Relaxed structures from a DFT study of Sc on Hf's site in HfO2 (P21/c)

They can include metastable forms and reference structures, such as a clean host or a free molecule. Learned potentials proposed many of the starting structures, and made any amorphous part.

A periodic cell (Hf47O96Sc, net moment 1 μB), relaxed in HSE06:
144
Lattice="-4.2489 10.3633 -5.2169 4.2489 10.3633 5.2169 11.0918 -5.1816 -5.2374" pbc="T T T"
Hf 7.729 5.407 -8.932
O 6.174 6.519 -7.953
O 6.657 3.848 -7.743
O 6.658 9.029 -7.725
O 8.478 0.866 -7.041
O 3.377 6.065 -7.049
O 8.482 6.057 -7.046
O 8.485 11.234 -7.046
Hf 5.09 4.949 -6.74
Hf 5.086 10.144 -6.749
Hf 7.304 2.385 -6.314
Hf 2.196 7.547 -6.319
Hf 7.304 7.551 -6.312
O 9.019 -1.721 -6.033
O 3.896 3.499 -6.007
O 9.038 3.455 -6.044
O 3.898 8.644 -6.01
O 9.021 8.643 -6.038
O -1.206 8.651 -6.029
O 5.769 1.228 -5.354
O 10.853 11.618 -5.353
O 10.852 -3.925 -5.35
O 10.86 1.253 -5.348
O 5.732 6.436 -5.338
O 10.849 6.436 -5.35
O 0.607 6.459 -5.331
O 0.62 11.63 -5.336
O 5.743 11.617 -5.341
O 6.258 3.925 -5.142
O 1.11 9.111 -5.111
O 6.215 9.103 -5.11
O 8.063 1.712 -4.432
O 2.961 6.817 -4.431
O 8.043 6.892 -4.428
O -2.18 12.1 -4.427
O 2.933 12.078 -4.432
O 8.053 12.077 -4.433
Sc 4.715 2.699 -4.201
Hf 9.769 13.169 -4.15
Hf 9.765 -2.38 -4.143
Hf 9.769 2.803 -4.147
Hf -0.484 8.022 -4.143
Hf 4.657 7.982 -4.139
Hf 9.757 7.984 -4.148
Hf -0.456 13.163 -4.139
Hf 4.651 13.162 -4.142
Hf 6.879 0.215 -3.704
Hf 11.989 0.213 -3.714
Hf 6.859 5.364 -3.712
Hf 11.981 5.398 -3.709
Hf 1.644 5.451 -3.704
Hf 1.764 10.581 -3.701
Hf 6.876 10.582 -3.702
Hf 11.986 10.58 -3.714
Hf 6.877 15.752 -3.703
O 8.592 -0.886 -3.412
O 3.411 4.27 -3.421
O 8.59 4.303 -3.423
O -1.639 9.516 -3.417
O 3.466 9.468 -3.41
O 8.588 9.489 -3.421
O 3.472 14.667 -3.414
O 8.589 14.661 -3.418
O 5.34 1.303 -2.714
O 10.425 1.332 -2.736
O 0.161 6.54 -2.721
O 5.279 6.497 -2.732
O 10.415 6.515 -2.735
O 0.192 11.705 -2.728
O 5.308 11.688 -2.731
O 10.421 11.698 -2.742
O 5.304 16.87 -2.725
O 5.794 -1.354 -2.506
O 10.899 3.847 -2.509
O 0.682 3.864 -2.504
O 5.764 3.877 -2.491
O 0.669 9.036 -2.497
O 5.788 9.017 -2.506
O 10.903 9.027 -2.513
O 0.671 14.211 -2.497
O 5.783 14.206 -2.502
O 2.498 0.863 -1.803
O 7.639 0.882 -1.819
O 2.498 6.061 -1.832
O 7.609 6.053 -1.818
O 12.729 6.055 -1.826
O 2.503 11.236 -1.814
O 7.624 11.242 -1.81
O 2.502 16.417 -1.806
Hf 4.233 -0.202 -1.542
Hf -0.911 4.964 -1.511
Hf 4.254 4.998 -1.485
Hf 9.327 4.963 -1.535
Hf -0.895 10.15 -1.52
Hf 9.345 10.145 -1.536
Hf 4.226 10.154 -1.529
Hf -0.893 15.329 -1.524
Hf 4.217 15.323 -1.536
Hf 1.323 2.375 -1.096
Hf 6.432 2.378 -1.118
Hf 11.555 2.374 -1.101
Hf 1.335 7.565 -1.079
Hf 6.456 7.563 -1.092
Hf 11.549 7.552 -1.098
Hf 1.322 12.739 -1.088
Hf 6.466 12.751 -1.069
Hf 1.324 17.927 -1.089
O 3.053 3.469 -0.869
O 8.152 3.465 -0.811
O 13.271 3.463 -0.82
O 8.164 8.643 -0.811
O 3.047 8.652 -0.797
O 3.036 13.824 -0.809
O 4.88 6.449 -0.109
O 9.985 6.432 -0.122
O 4.865 11.629 -0.119
O 0.239 3.921 0.112
O 5.345 3.936 0.116
O 10.466 3.918 0.101
O 0.246 9.107 0.118
O 5.359 9.115 0.106
O 10.473 9.092 0.103
O 0.238 14.287 0.114
O 5.332 14.315 0.108
O 0.241 19.474 0.11
O 2.078 6.901 0.8
O 7.185 6.904 0.799
O 12.302 6.889 0.781
O 2.065 12.084 0.801
O 7.165 12.109 0.814
O 2.063 17.277 0.803
Hf 3.791 8.002 1.089
Hf 8.909 7.986 1.081
Hf 3.781 13.164 1.075
Hf 6.012 5.402 1.531
Hf 6.02 10.594 1.516
O 2.622 4.314 1.787
O 2.609 9.496 1.808
O 7.736 9.5 1.792
O 2.62 14.681 1.805
O 4.443 6.52 2.494
O 4.441 11.709 2.497
O 4.918 9.033 2.718
Hf 3.354 10.149 3.694

A periodic cell (Hf47O96Sc, charge +1, net moment 2 μB), relaxed in HSE06:
144
Lattice="-4.2489 10.3633 -5.2169 4.2489 10.3633 5.2169 11.0918 -5.1816 -5.2374" pbc="T T T"
Hf 7.73 5.404 -8.935
O 6.171 6.515 -7.957
O 6.647 3.851 -7.741
O 6.656 9.028 -7.725
O 8.481 0.87 -7.052
O 3.383 6.086 -7.067
O 8.488 6.068 -7.055
O 8.489 11.246 -7.057
Hf 5.083 4.964 -6.736
Hf 5.086 10.143 -6.747
Hf 7.32 2.387 -6.327
Hf 2.192 7.55 -6.32
Hf 7.308 7.557 -6.318
O 9.013 -1.719 -6.034
O 9.042 3.458 -6.047
O 3.893 8.649 -6.008
O -1.219 8.675 -6.037
O 9.015 8.66 -6.029
O 3.851 3.575 -5.892
O 10.85 -3.927 -5.353
O 10.854 1.249 -5.356
O 10.848 6.439 -5.354
O 10.848 11.617 -5.352
O 5.768 1.25 -5.349
O 0.607 6.446 -5.336
O 5.739 6.446 -5.341
O 0.618 11.628 -5.345
O 5.738 11.617 -5.337
O 6.282 3.94 -5.148
O 1.106 9.109 -5.118
O 6.213 9.111 -5.103
O -2.169 12.081 -4.455
O 8.061 1.716 -4.435
O 2.963 6.808 -4.446
O 8.051 6.907 -4.432
O 2.932 12.077 -4.44
O 8.045 12.067 -4.422
Sc 4.845 2.763 -4.169
Hf -0.481 8.022 -4.15
Hf 4.642 13.169 -4.157
Hf 9.763 -2.384 -4.146
Hf 9.773 2.802 -4.15
Hf 4.649 7.981 -4.144
Hf 9.76 7.997 -4.148
Hf -0.457 13.161 -4.147
Hf 9.761 13.165 -4.141
Hf 6.89 0.213 -3.705
Hf 11.979 0.204 -3.715
Hf 1.66 5.436 -3.707
Hf 6.885 5.39 -3.716
Hf 11.975 5.393 -3.719
Hf 1.762 10.578 -3.706
Hf 6.866 10.576 -3.698
Hf 11.982 10.581 -3.72
Hf 6.876 15.763 -3.709
O 8.588 -0.895 -3.41
O 3.324 4.097 -3.364
O 8.6 4.311 -3.429
O -1.644 9.506 -3.416
O 3.468 9.472 -3.406
O 8.579 9.501 -3.401
O 8.557 14.625 -3.374
O 3.468 14.673 -3.42
O 5.355 1.316 -2.714
O 10.421 1.328 -2.738
O 0.173 6.53 -2.733
O 5.287 6.501 -2.737
O 10.417 6.518 -2.742
O 0.196 11.705 -2.735
O 5.313 11.706 -2.725
O 10.42 11.698 -2.739
O 5.302 16.871 -2.731
O 5.773 -1.347 -2.514
O 10.902 3.844 -2.512
O 0.658 3.854 -2.505
O 5.776 3.884 -2.513
O 0.668 9.033 -2.507
O 5.786 9.03 -2.496
O 10.901 9.033 -2.517
O 0.671 14.213 -2.506
O 5.776 14.219 -2.511
O 2.512 0.909 -1.875
O 2.517 6.056 -1.861
O 7.642 0.879 -1.82
O 7.615 6.058 -1.821
O 12.724 6.057 -1.836
O 2.511 11.241 -1.82
O 2.496 16.42 -1.811
O 7.631 11.285 -1.75
Hf 4.233 -0.193 -1.554
Hf -0.916 4.961 -1.514
Hf 4.266 5 -1.502
Hf 9.334 4.965 -1.54
Hf 4.217 10.149 -1.53
Hf 9.354 10.15 -1.527
Hf -0.894 10.151 -1.525
Hf -0.897 15.329 -1.53
Hf 4.2 15.334 -1.54
Hf 1.311 2.379 -1.101
Hf 6.438 2.374 -1.117
Hf 11.548 2.369 -1.098
Hf 1.325 7.555 -1.098
Hf 6.457 7.561 -1.096
Hf 11.547 7.555 -1.106
Hf 1.319 12.739 -1.095
Hf 6.429 12.801 -1.121
Hf 1.319 17.921 -1.079
O 3.042 3.484 -0.882
O 8.151 3.468 -0.819
O 13.251 3.472 -0.798
O 3.035 8.646 -0.807
O 8.157 8.652 -0.811
O 3.043 13.819 -0.812
O 4.876 6.437 -0.116
O 9.981 6.443 -0.126
O 4.932 11.628 -0.097
O 0.236 3.915 0.111
O 5.342 3.932 0.101
O 10.461 3.925 0.098
O 0.251 9.101 0.109
O 5.33 9.087 0.108
O 10.471 9.102 0.098
O 0.242 14.286 0.109
O 5.343 14.286 0.109
O 0.23 19.47 0.11
O 2.072 6.877 0.773
O 7.178 6.91 0.797
O 12.31 6.874 0.764
O 7.287 11.992 0.77
O 2.072 12.067 0.787
O 2.067 17.272 0.793
Hf 3.757 7.973 1.078
Hf 8.905 7.984 1.071
Hf 3.764 13.164 1.078
Hf 6.005 5.4 1.523
Hf 5.934 10.493 1.551
O 2.612 4.301 1.788
O 2.605 9.481 1.814
O 7.713 9.511 1.77
O 2.609 14.675 1.799
O 4.439 6.523 2.492
O 4.424 11.695 2.495
O 4.914 9.035 2.721
Hf 3.325 10.148 3.707

A periodic cell (Hf47O96Sc, net moment 1 μB), relaxed in HSE06:
144
Lattice="-4.2489 10.3633 -5.2169 4.2489 10.3633 5.2169 11.0918 -5.1816 -5.2374" pbc="T T T"
Hf 7.732 5.406 -8.933
O 6.176 6.517 -7.954
O 6.659 3.847 -7.744
O 6.66 9.027 -7.726
O 8.48 0.864 -7.041
O 3.38 6.063 -7.05
O 8.485 6.055 -7.046
O 8.487 11.232 -7.047
Hf 5.089 10.142 -6.75
Hf 5.092 4.948 -6.741
Hf 7.307 2.383 -6.314
Hf 2.198 7.545 -6.319
Hf 7.307 7.549 -6.313
O 9.021 -1.723 -6.034
O 3.899 3.497 -6.008
O 9.041 3.453 -6.044
O -1.203 8.649 -6.03
O 3.9 8.642 -6.011
O 9.023 8.642 -6.039
O 10.854 -3.927 -5.351
O 5.772 1.226 -5.355
O 10.851 6.435 -5.351
O 10.856 11.616 -5.354
O 10.863 1.251 -5.349
O 5.734 6.434 -5.338
O 0.61 6.458 -5.332
O 0.623 11.629 -5.337
O 5.745 11.615 -5.341
O 6.261 3.923 -5.142
O 1.113 9.109 -5.112
O 6.217 9.101 -5.111
O 8.065 1.711 -4.432
O 2.964 6.815 -4.432
O 8.046 6.89 -4.429
O -2.177 12.099 -4.428
O 2.936 12.077 -4.433
O 8.056 12.075 -4.434
Sc 4.717 2.698 -4.202
Hf 9.772 13.167 -4.151
Hf 9.768 -2.382 -4.144
Hf 9.771 2.801 -4.148
Hf -0.481 8.02 -4.144
Hf 4.66 7.98 -4.14
Hf 9.759 7.982 -4.149
Hf -0.453 13.162 -4.14
Hf 4.653 13.16 -4.143
Hf 6.882 0.213 -3.705
Hf 11.991 0.212 -3.715
Hf 1.646 5.449 -3.705
Hf 6.861 5.362 -3.713
Hf 11.984 5.396 -3.71
Hf 1.766 10.579 -3.701
Hf 6.878 10.581 -3.703
Hf 11.988 10.578 -3.714
Hf 6.88 15.75 -3.703
O 8.594 -0.887 -3.413
O 3.414 4.269 -3.422
O 8.592 4.302 -3.423
O -1.636 9.515 -3.418
O 3.468 9.467 -3.411
O 8.591 9.487 -3.422
O 3.475 14.666 -3.414
O 8.591 14.659 -3.419
O 5.342 1.301 -2.715
O 10.427 1.33 -2.737
O 0.163 6.538 -2.722
O 5.282 6.495 -2.733
O 10.418 6.514 -2.736
O 0.195 11.703 -2.729
O 5.31 11.687 -2.732
O 10.423 11.697 -2.743
O 5.307 16.868 -2.726
O 5.796 -1.356 -2.506
O 10.902 3.846 -2.51
O 0.685 3.862 -2.504
O 5.766 3.875 -2.492
O 0.672 9.034 -2.498
O 5.79 9.016 -2.507
O 10.905 9.025 -2.514
O 0.674 14.209 -2.498
O 5.785 14.205 -2.502
O 2.5 0.861 -1.804
O 7.642 0.88 -1.82
O 2.501 6.059 -1.832
O 7.611 6.051 -1.818
O 12.732 6.053 -1.827
O 2.506 11.234 -1.815
O 7.627 11.24 -1.811
O 2.505 16.416 -1.807
Hf 4.236 -0.204 -1.542
Hf -0.909 4.963 -1.511
Hf 4.256 4.997 -1.486
Hf 9.329 4.961 -1.535
Hf -0.892 10.148 -1.52
Hf 9.347 10.143 -1.537
Hf 4.229 10.152 -1.53
Hf -0.891 15.327 -1.525
Hf 4.22 15.321 -1.537
Hf 1.325 2.373 -1.097
Hf 6.435 2.376 -1.119
Hf 11.557 2.372 -1.101
Hf 11.551 7.55 -1.099
Hf 1.337 7.563 -1.08
Hf 6.459 7.561 -1.093
Hf 1.325 12.737 -1.089
Hf 6.468 12.749 -1.069
Hf 1.327 17.925 -1.09
O 3.056 3.467 -0.87
O 8.155 3.463 -0.812
O 13.274 3.462 -0.821
O 3.049 8.65 -0.798
O 8.166 8.641 -0.812
O 3.039 13.822 -0.809
O 4.883 6.447 -0.11
O 9.987 6.43 -0.122
O 4.868 11.627 -0.12
O 0.242 3.919 0.111
O 5.348 3.935 0.115
O 10.468 3.916 0.101
O 0.248 9.106 0.117
O 5.362 9.114 0.106
O 10.475 9.091 0.103
O 0.241 14.285 0.114
O 5.334 14.313 0.107
O 0.244 19.472 0.109
O 2.081 6.9 0.799
O 7.188 6.903 0.798
O 12.305 6.888 0.78
O 2.067 12.082 0.8
O 7.168 12.107 0.814
O 2.065 17.275 0.803
Hf 3.793 8 1.088
Hf 8.911 7.984 1.08
Hf 3.783 13.163 1.074
Hf 6.015 5.4 1.53
Hf 6.023 10.593 1.515
O 2.624 4.313 1.786
O 2.612 9.495 1.807
O 7.738 9.499 1.791
O 2.623 14.679 1.804
O 4.446 6.519 2.494
O 4.443 11.708 2.496
O 4.92 9.031 2.718
Hf 3.356 10.147 3.694

A periodic cell (Hf47O96Sc, charge -1), relaxed in HSE06:
144
Lattice="-4.2489 10.3633 -5.2169 4.2489 10.3633 5.2169 11.0918 -5.1816 -5.2374" pbc="T T T"
Hf 7.732 5.396 -8.931
O 6.173 6.519 -7.956
O 6.65 3.844 -7.743
O 6.652 9.03 -7.73
O 8.477 0.872 -7.044
O 8.479 6.048 -7.044
O 3.366 6.056 -7.037
O 8.48 11.232 -7.04
Hf 5.08 10.148 -6.76
Hf 5.081 4.945 -6.738
Hf 7.283 2.381 -6.303
Hf 7.298 7.549 -6.316
Hf 2.191 7.555 -6.315
O 3.899 3.469 -6.055
O 9.022 -1.722 -6.04
O 9.029 3.454 -6.042
O -1.201 8.641 -6.028
O 3.907 8.648 -6.032
O 9.019 8.638 -6.042
O 10.849 -3.928 -5.353
O 5.764 1.226 -5.353
O 10.855 1.255 -5.352
O 10.848 6.434 -5.351
O 10.854 11.62 -5.354
O 0.625 6.44 -5.344
O 5.724 6.442 -5.343
O 0.617 11.624 -5.329
O 5.741 11.618 -5.346
O 6.246 3.935 -5.145
O 1.106 9.114 -5.114
O 6.219 9.106 -5.119
O 8.059 1.719 -4.428
O 2.928 6.915 -4.422
O 8.041 6.892 -4.434
O -2.185 12.083 -4.415
O 2.933 12.081 -4.428
O 8.049 12.083 -4.433
Sc 4.63 2.796 -4.158
Hf 9.764 2.807 -4.153
Hf 9.767 13.171 -4.152
Hf 9.761 -2.372 -4.147
Hf -0.457 7.985 -4.142
Hf 4.652 7.989 -4.143
Hf 9.753 7.982 -4.15
Hf -0.464 13.168 -4.136
Hf 4.649 13.167 -4.144
Hf 6.854 0.233 -3.708
Hf 11.986 0.215 -3.715
Hf 1.783 5.385 -3.695
Hf 6.849 5.366 -3.713
Hf 11.985 5.397 -3.714
Hf 1.759 10.584 -3.703
Hf 6.873 10.579 -3.707
Hf 11.984 10.581 -3.71
Hf 6.874 15.756 -3.704
O 8.587 -0.872 -3.427
O 3.477 4.328 -3.411
O 8.597 4.314 -3.431
O -1.637 9.491 -3.416
O 3.476 9.497 -3.421
O 8.59 9.49 -3.431
O 3.47 14.668 -3.42
O 8.594 14.677 -3.435
O 5.32 1.318 -2.707
O 10.425 1.336 -2.741
O 0.191 6.515 -2.726
O 5.306 6.524 -2.734
O 10.421 6.517 -2.739
O 0.189 11.697 -2.723
O 5.307 11.695 -2.735
O 10.415 11.698 -2.744
O 5.302 16.875 -2.735
O 5.787 -1.343 -2.508
O 0.667 3.844 -2.499
O 10.902 3.848 -2.513
O 5.818 3.873 -2.481
O 0.673 9.028 -2.502
O 5.786 9.03 -2.508
O 10.898 9.028 -2.51
O 0.669 14.209 -2.496
O 5.78 14.212 -2.509
O 2.495 0.865 -1.808
O 7.633 0.884 -1.823
O 12.729 6.05 -1.826
O 2.5 6.057 -1.805
O 7.622 6.058 -1.822
O 2.497 11.236 -1.812
O 7.618 11.226 -1.825
O 2.501 16.415 -1.817
Hf 4.222 4.947 -1.555
Hf 4.229 -0.202 -1.54
Hf -0.899 4.97 -1.529
Hf 9.326 4.964 -1.54
Hf -0.897 10.141 -1.526
Hf 9.338 10.148 -1.53
Hf 4.222 10.153 -1.532
Hf -0.896 15.327 -1.522
Hf 4.221 15.326 -1.532
Hf 1.325 2.373 -1.09
Hf 6.429 2.38 -1.115
Hf 11.552 2.376 -1.102
Hf 1.327 7.555 -1.092
Hf 6.441 7.551 -1.101
Hf 11.552 7.556 -1.1
Hf 1.322 12.738 -1.086
Hf 6.464 12.739 -1.078
Hf 1.332 17.92 -1.092
O 3.037 3.459 -0.801
O 8.163 3.46 -0.815
O 13.273 3.459 -0.826
O 3.044 8.646 -0.809
O 8.157 8.642 -0.813
O 3.034 13.83 -0.806
O 4.875 6.437 -0.124
O 9.988 6.431 -0.127
O 4.846 11.62 -0.124
O 0.238 3.926 0.114
O 5.348 3.919 0.113
O 10.471 3.92 0.099
O 0.244 9.108 0.112
O 5.356 9.109 0.101
O 10.468 9.09 0.105
O 0.233 14.287 0.116
O 5.344 14.29 0.104
O 0.242 19.47 0.108
O 2.069 6.904 0.803
O 7.183 6.895 0.79
O 12.297 6.899 0.785
O 2.063 12.086 0.802
O 7.157 12.073 0.781
O 2.071 17.263 0.797
Hf 3.792 7.987 1.076
Hf 8.9 7.986 1.075
Hf 3.789 13.169 1.078
Hf 6.004 5.395 1.51
Hf 6.016 10.591 1.507
O 2.61 4.311 1.807
O 2.612 9.493 1.8
O 7.725 9.487 1.798
O 2.607 14.672 1.804
O 4.439 6.51 2.488
O 4.438 11.696 2.491
O 4.915 9.019 2.716
Hf 3.358 10.145 3.688
